Relaxed crystal structures

NbMoSe4 (P-6m2), relaxed in optB86b-vdW:
{"group": "P-6m2", "cell": {"a": 3.383, "c": 12.714}, "sites": [["Nb", "1a", 0, 0, 0], ["Mo", "1b", 0, 0, 0.5], ["Se", "2h", "1/3", "2/3", 0.1342], ["Se", "2i", "2/3", "1/3", 0.3707]]}

TaWSe4 (P-6m2), relaxed in optB86b-vdW:
{"group": "P-6m2", "cell": {"a": 3.379, "c": 12.916}, "sites": [["Ta", "1a", 0, 0, 0], ["W", "1b", 0, 0, 0.5], ["Se", "2h", "1/3", "2/3", 0.1319], ["Se", "2i", "2/3", "1/3", 0.3719]]}

NbMoS4 (P-6m2), relaxed in optB86b-vdW:
{"group": "P-6m2", "cell": {"a": 3.252, "c": 12}, "sites": [["Nb", "1a", 0, 0, 0], ["Mo", "1b", 0, 0, 0.5], ["S", "2h", "1/3", "2/3", 0.1326], ["S", "2i", "2/3", "1/3", 0.372]]}

NbMoTe4 (P-6m2), relaxed in optB86b-vdW:
{"group": "P-6m2", "cell": {"a": 3.627, "c": 13.565}, "sites": [["Nb", "1a", 0, 0, 0], ["Mo", "1b", 0, 0, 0.5], ["Te", "2h", "1/3", "2/3", 0.1361], ["Te", "2i", "2/3", "1/3", 0.3694]]}

TaMoSe4 (P-6m2), relaxed in optB86b-vdW:
{"group": "P-6m2", "cell": {"a": 3.382, "c": 12.828}, "sites": [["Ta", "1a", 0, 0, 0], ["Mo", "1b", 0, 0, 0.5], ["Se", "2h", "1/3", "2/3", 0.1327], ["Se", "2i", "2/3", "1/3", 0.3717]]}

NbMoTe4 (P-6m2), relaxed in r2SCAN+rVV10:
{"group": "P-6m2", "cell": {"a": 3.63, "c": 14.153}, "sites": [["Nb", "1a", 0, 0, 0], ["Mo", "1b", 0, 0, 0.5], ["Te", "2h", "1/3", "2/3", 0.1307], ["Te", "2i", "2/3", "1/3", 0.3754]]}

TaWS4 (P-6m2), relaxed in optB86b-vdW:
{"group": "P-6m2", "cell": {"a": 3.249, "c": 12.172}, "sites": [["Ta", "1a", 0, 0, 0], ["W", "1b", 0, 0, 0.5], ["S", "2h", "1/3", "2/3", 0.1305], ["S", "2i", "2/3", "1/3", 0.3731]]}
